Relaxed structures from a DFT study of CH3CCH2 adsorbed on Si-terminated tetragonal WSi2(112)

They can include metastable forms and reference structures, such as a clean host or a free molecule. Learned potentials proposed many of the starting structures, and made any amorphous part.

A slab (C3H5Si60W24), relaxed in rev-vdW-DF2 with the first 48 atoms held:
92
Lattice="12.8777 0 0 -3.2607 9.6582 0 0 0 25" pbc="T T F"
Si 3.079 3.092 6
Si 9.518 3.092 6
Si -0.154 6.311 6
Si 6.285 6.311 6
Si 3.051 9.531 6
Si 9.49 9.531 6
Si 5.51 2.3 6.67
Si 11.949 2.3 6.67
Si 2.276 5.519 6.67
Si 8.715 5.519 6.67
Si -0.957 8.739 6.67
Si 5.482 8.739 6.67
W 1.479 1.485 7.322
W 7.918 1.485 7.322
W 4.685 4.705 7.322
W 11.124 4.705 7.322
W 1.451 7.924 7.322
W 7.89 7.924 7.322
Si 3.887 0.671 7.973
Si 10.326 0.671 7.973
Si 0.654 3.89 7.973
Si 7.093 3.89 7.973
Si 3.86 7.109 7.973
Si 10.299 7.109 7.973
Si 3.085 3.098 8.643
Si 9.524 3.098 8.643
Si -0.148 6.317 8.643
Si 6.29 6.317 8.643
Si 3.057 9.537 8.643
Si 9.496 9.537 8.643
W 5.493 2.283 9.294
W 11.932 2.283 9.294
W 2.26 5.503 9.294
W 8.699 5.503 9.294
W -0.973 8.722 9.294
W 5.465 8.722 9.294
Si 1.462 1.468 9.946
Si 7.901 1.468 9.946
Si 4.668 4.688 9.946
Si 11.107 4.688 9.946
Si 1.435 7.907 9.946
Si 7.874 7.907 9.946
Si 3.893 0.676 10.616
Si 10.332 0.676 10.616
Si 0.66 3.896 10.616
Si 7.099 3.896 10.616
Si 3.866 7.115 10.616
Si 10.304 7.115 10.616
W 3.091 3.078 11.323
W 9.52 3.082 11.258
W -0.158 6.314 11.261
W 6.28 6.315 11.272
W 3.045 9.534 11.289
W 9.486 9.531 11.264
Si 5.481 2.303 11.941
Si 11.948 2.285 11.881
Si 2.28 5.513 11.891
Si 8.717 5.523 11.872
Si -0.976 8.749 11.869
Si 5.477 8.727 11.885
Si 7.941 1.46 12.666
Si 11.086 4.673 12.742
Si 1.422 7.918 12.693
Si 1.445 1.461 12.765
Si 4.685 4.683 12.804
Si 7.875 7.902 12.768
W 10.348 0.705 13.182
W 0.661 3.927 13.165
W 7.155 3.923 13.156
W 10.329 7.127 13.18
W 3.881 7.152 13.181
W 3.9 0.686 13.255
Si 9.5 3.068 13.875
Si 2.976 3.228 13.943
Si -0.166 6.274 13.861
Si 6.288 6.275 13.884
Si 3.026 9.467 13.904
Si 9.493 9.534 13.87
Si 11.906 2.434 14.399
Si 8.799 5.515 14.377
Si 2.213 5.69 14.422
Si -0.849 8.641 14.352
Si 5.625 8.683 14.397
Si 6.023 2.108 14.451
C 3.57 1.953 15.205
H 1.486 1.481 15.783
C 4.888 2.233 15.938
C 2.479 1.635 16.229
H 4.918 3.191 16.486
H 5.094 1.415 16.652
H 2.752 0.719 16.785
H 2.394 2.456 16.966

A slab (C3H5Si60W24), relaxed in rev-vdW-DF2 with the first 48 atoms held:
92
Lattice="12.8777 0 0 -3.2607 9.6582 0 0 0 25" pbc="T T F"
Si 3.079 3.092 6
Si 9.518 3.092 6
Si -0.154 6.311 6
Si 6.285 6.311 6
Si 3.051 9.531 6
Si 9.49 9.531 6
Si 5.51 2.3 6.67
Si 11.949 2.3 6.67
Si 2.276 5.519 6.67
Si 8.715 5.519 6.67
Si -0.957 8.739 6.67
Si 5.482 8.739 6.67
W 1.479 1.485 7.322
W 7.918 1.485 7.322
W 4.685 4.705 7.322
W 11.124 4.705 7.322
W 1.451 7.924 7.322
W 7.89 7.924 7.322
Si 3.887 0.671 7.973
Si 10.326 0.671 7.973
Si 0.654 3.89 7.973
Si 7.093 3.89 7.973
Si 3.86 7.109 7.973
Si 10.299 7.109 7.973
Si 3.085 3.098 8.643
Si 9.524 3.098 8.643
Si -0.148 6.317 8.643
Si 6.29 6.317 8.643
Si 3.057 9.537 8.643
Si 9.496 9.537 8.643
W 5.493 2.283 9.294
W 11.932 2.283 9.294
W 2.26 5.503 9.294
W 8.699 5.503 9.294
W -0.973 8.722 9.294
W 5.465 8.722 9.294
Si 1.462 1.468 9.946
Si 7.901 1.468 9.946
Si 4.668 4.688 9.946
Si 11.107 4.688 9.946
Si 1.435 7.907 9.946
Si 7.874 7.907 9.946
Si 3.893 0.676 10.616
Si 10.332 0.676 10.616
Si 0.66 3.896 10.616
Si 7.099 3.896 10.616
Si 3.866 7.115 10.616
Si 10.304 7.115 10.616
W 3.085 3.086 11.262
W 9.516 3.09 11.274
W -0.16 6.315 11.266
W 6.285 6.309 11.27
W 3.048 9.528 11.271
W 9.49 9.53 11.273
Si 5.501 2.3 11.879
Si 11.947 2.298 11.881
Si 2.278 5.519 11.874
Si 8.711 5.518 11.878
Si -0.964 8.739 11.877
Si 5.473 8.738 11.876
Si 1.458 1.467 12.784
Si 7.902 1.453 12.76
Si 4.669 4.673 12.767
Si 11.116 4.669 12.771
Si 1.433 7.893 12.756
Si 7.879 7.892 12.76
W 3.912 0.7 13.178
W 10.351 0.7 13.17
W 0.682 3.915 13.158
W 7.125 3.921 13.178
W 3.888 7.14 13.182
W 10.328 7.143 13.185
Si 9.537 3.031 13.89
Si 3.078 3.051 13.881
Si -0.15 6.259 13.882
Si 6.292 6.263 13.886
Si 3.055 9.485 13.886
Si 9.477 9.51 13.879
Si 5.712 2.208 14.379
Si 8.936 5.411 14.374
Si 2.413 5.455 14.362
Si 5.7 8.648 14.364
Si -0.781 8.665 14.375
Si -0.732 2.228 14.519
C 12.054 2.23 16.407
H 0.341 4.013 16.543
H 10.239 1.13 16.817
H 11.698 0.144 16.864
C 11.299 1.141 17.119
C -0.205 3.223 17.067
H 11.353 1.268 18.211
H -0.226 3.282 18.161

A slab (C3H5Si60W24), relaxed in rev-vdW-DF2 with the first 48 atoms held:
92
Lattice="12.8777 0 0 -3.2607 9.6582 0 0 0 25" pbc="T T F"
Si 3.079 3.092 6
Si 9.518 3.092 6
Si -0.154 6.311 6
Si 6.285 6.311 6
Si 3.051 9.531 6
Si 9.49 9.531 6
Si 5.51 2.3 6.67
Si 11.949 2.3 6.67
Si 2.276 5.519 6.67
Si 8.715 5.519 6.67
Si -0.957 8.739 6.67
Si 5.482 8.739 6.67
W 1.479 1.485 7.322
W 7.918 1.485 7.322
W 4.685 4.705 7.322
W 11.124 4.705 7.322
W 1.451 7.924 7.322
W 7.89 7.924 7.322
Si 3.887 0.671 7.973
Si 10.326 0.671 7.973
Si 0.654 3.89 7.973
Si 7.093 3.89 7.973
Si 3.86 7.109 7.973
Si 10.299 7.109 7.973
Si 3.085 3.098 8.643
Si 9.524 3.098 8.643
Si -0.148 6.317 8.643
Si 6.29 6.317 8.643
Si 3.057 9.537 8.643
Si 9.496 9.537 8.643
W 5.493 2.283 9.294
W 11.932 2.283 9.294
W 2.26 5.503 9.294
W 8.699 5.503 9.294
W -0.973 8.722 9.294
W 5.465 8.722 9.294
Si 1.462 1.468 9.946
Si 7.901 1.468 9.946
Si 4.668 4.688 9.946
Si 11.107 4.688 9.946
Si 1.435 7.907 9.946
Si 7.874 7.907 9.946
Si 3.893 0.676 10.616
Si 10.332 0.676 10.616
Si 0.66 3.896 10.616
Si 7.099 3.896 10.616
Si 3.866 7.115 10.616
Si 10.304 7.115 10.616
W 3.077 3.09 11.273
W 9.524 3.086 11.262
W -0.154 6.309 11.27
W 6.278 6.315 11.266
W 3.051 9.53 11.274
W 9.487 9.529 11.271
Si 5.508 2.298 11.88
Si 11.94 2.3 11.879
Si 2.272 5.518 11.878
Si 8.716 5.519 11.874
Si -0.966 8.738 11.876
Si 5.474 8.739 11.877
Si 1.463 1.454 12.76
Si 7.897 1.467 12.785
Si 4.677 4.67 12.772
Si 11.107 4.673 12.767
Si 1.44 7.893 12.761
Si 7.872 7.893 12.756
W 3.911 0.701 13.17
W 10.351 0.7 13.178
W 0.687 3.921 13.178
W 7.121 3.915 13.159
W 3.889 7.143 13.185
W 10.327 7.141 13.182
Si 3.098 3.033 13.889
Si 9.517 3.053 13.88
Si -0.147 6.265 13.885
Si 6.288 6.261 13.882
Si 3.038 9.512 13.88
Si 9.493 9.486 13.886
Si -0.731 2.212 14.38
Si 2.492 5.416 14.375
Si 8.848 5.458 14.363
Si -0.743 8.652 14.365
Si 5.654 8.668 14.376
Si 5.698 2.235 14.518
C 5.603 2.241 16.407
H 6.857 3.962 16.545
H 3.736 1.228 16.806
H 5.147 0.176 16.866
C 4.793 1.191 17.116
C 6.272 3.201 17.068
H 4.846 1.318 18.207
H 6.254 3.258 18.162

A slab (C3H5Si60W24), relaxed in rev-vdW-DF2 with the first 48 atoms held:
92
Lattice="12.8777 0 0 -3.2607 9.6582 0 0 0 25" pbc="T T F"
Si 3.079 3.092 6
Si 9.518 3.092 6
Si -0.154 6.311 6
Si 6.285 6.311 6
Si 3.051 9.531 6
Si 9.49 9.531 6
Si 5.51 2.3 6.67
Si 11.949 2.3 6.67
Si 2.276 5.519 6.67
Si 8.715 5.519 6.67
Si -0.957 8.739 6.67
Si 5.482 8.739 6.67
W 1.479 1.485 7.322
W 7.918 1.485 7.322
W 4.685 4.705 7.322
W 11.124 4.705 7.322
W 1.451 7.924 7.322
W 7.89 7.924 7.322
Si 3.887 0.671 7.973
Si 10.326 0.671 7.973
Si 0.654 3.89 7.973
Si 7.093 3.89 7.973
Si 3.86 7.109 7.973
Si 10.299 7.109 7.973
Si 3.085 3.098 8.643
Si 9.524 3.098 8.643
Si -0.148 6.317 8.643
Si 6.29 6.317 8.643
Si 3.057 9.537 8.643
Si 9.496 9.537 8.643
W 5.493 2.283 9.294
W 11.932 2.283 9.294
W 2.26 5.503 9.294
W 8.699 5.503 9.294
W -0.973 8.722 9.294
W 5.465 8.722 9.294
Si 1.462 1.468 9.946
Si 7.901 1.468 9.946
Si 4.668 4.688 9.946
Si 11.107 4.688 9.946
Si 1.435 7.907 9.946
Si 7.874 7.907 9.946
Si 3.893 0.676 10.616
Si 10.332 0.676 10.616
Si 0.66 3.896 10.616
Si 7.099 3.896 10.616
Si 3.866 7.115 10.616
Si 10.304 7.115 10.616
W 3.086 3.087 11.261
W 9.516 3.09 11.272
W -0.16 6.316 11.266
W 6.285 6.309 11.27
W 3.048 9.529 11.271
W 9.49 9.53 11.271
Si 5.501 2.3 11.88
Si 11.95 2.298 11.876
Si 2.278 5.518 11.876
Si 8.711 5.518 11.877
Si -0.965 8.741 11.877
Si 5.473 8.738 11.877
Si 1.452 1.465 12.798
Si 7.902 1.453 12.763
Si 4.669 4.675 12.766
Si 11.116 4.67 12.77
Si 1.432 7.893 12.757
Si 7.879 7.892 12.757
W 3.911 0.701 13.178
W 10.353 0.701 13.172
W 0.681 3.915 13.159
W 7.126 3.921 13.179
W 3.888 7.141 13.183
W 10.328 7.143 13.184
Si 9.538 3.038 13.883
Si 3.081 3.056 13.876
Si -0.151 6.261 13.883
Si 6.292 6.265 13.885
Si 3.055 9.486 13.887
Si 9.476 9.508 13.879
Si 5.708 2.211 14.382
Si 8.931 5.418 14.375
Si 2.405 5.461 14.366
Si 5.704 8.648 14.368
Si -0.786 8.669 14.377
Si 12.119 2.232 14.508
C -0.734 2.21 16.403
H 10.085 1.68 16.618
H 1.38 1.86 16.71
H 0.905 3.557 16.819
C 11.034 1.926 17.102
C 0.579 2.532 17.065
H 11.04 1.919 18.198
H 0.508 2.44 18.159

A slab (C3H5Si60W24), relaxed in rev-vdW-DF2 with the first 48 atoms held:
92
Lattice="12.8777 0 0 -3.2607 9.6582 0 0 0 25" pbc="T T F"
Si 3.079 3.092 6
Si 9.518 3.092 6
Si -0.154 6.311 6
Si 6.285 6.311 6
Si 3.051 9.531 6
Si 9.49 9.531 6
Si 5.51 2.3 6.67
Si 11.949 2.3 6.67
Si 2.276 5.519 6.67
Si 8.715 5.519 6.67
Si -0.957 8.739 6.67
Si 5.482 8.739 6.67
W 1.479 1.485 7.322
W 7.918 1.485 7.322
W 4.685 4.705 7.322
W 11.124 4.705 7.322
W 1.451 7.924 7.322
W 7.89 7.924 7.322
Si 3.887 0.671 7.973
Si 10.326 0.671 7.973
Si 0.654 3.89 7.973
Si 7.093 3.89 7.973
Si 3.86 7.109 7.973
Si 10.299 7.109 7.973
Si 3.085 3.098 8.643
Si 9.524 3.098 8.643
Si -0.148 6.317 8.643
Si 6.29 6.317 8.643
Si 3.057 9.537 8.643
Si 9.496 9.537 8.643
W 5.493 2.283 9.294
W 11.932 2.283 9.294
W 2.26 5.503 9.294
W 8.699 5.503 9.294
W -0.973 8.722 9.294
W 5.465 8.722 9.294
Si 1.462 1.468 9.946
Si 7.901 1.468 9.946
Si 4.668 4.688 9.946
Si 11.107 4.688 9.946
Si 1.435 7.907 9.946
Si 7.874 7.907 9.946
Si 3.893 0.676 10.616
Si 10.332 0.676 10.616
Si 0.66 3.896 10.616
Si 7.099 3.896 10.616
Si 3.866 7.115 10.616
Si 10.304 7.115 10.616
W 3.079 3.084 11.277
W 9.517 3.088 11.274
W -0.159 6.302 11.271
W 6.281 6.306 11.265
W 3.05 9.531 11.27
W 9.488 9.527 11.276
Si 5.507 2.31 11.895
Si 11.924 2.288 11.893
Si 2.276 5.515 11.877
Si 8.671 5.52 11.87
Si -0.961 8.734 11.879
Si 5.479 8.743 11.881
Si 11.179 4.676 12.642
Si 7.923 1.477 12.701
Si 1.46 1.452 12.772
Si 4.678 4.651 12.78
Si 1.435 7.883 12.771
Si 7.896 7.889 12.759
W 3.914 0.697 13.181
W 10.356 0.704 13.187
W 0.686 3.918 13.188
W 7.11 3.93 13.207
W 3.899 7.133 13.174
W 10.341 7.136 13.176
Si 3.092 3.031 13.897
Si 6.313 6.237 13.873
Si -0.138 6.267 13.89
Si 3.085 9.426 13.861
Si 9.494 9.487 13.894
Si 9.216 5.149 14.226
Si 5.822 2.004 14.405
Si 12.07 2.262 14.378
Si 9.277 2.757 14.408
Si 2.514 5.403 14.374
Si 5.811 8.546 14.377
Si -0.772 8.668 14.369
C 6.802 3.113 15.496
C 8.161 2.569 15.973
H 5.147 4.41 16.115
H 8.136 1.534 16.354
C 6.111 4.031 16.49
H 6.746 4.902 16.728
H 8.557 3.208 16.782
H 5.92 3.496 17.438
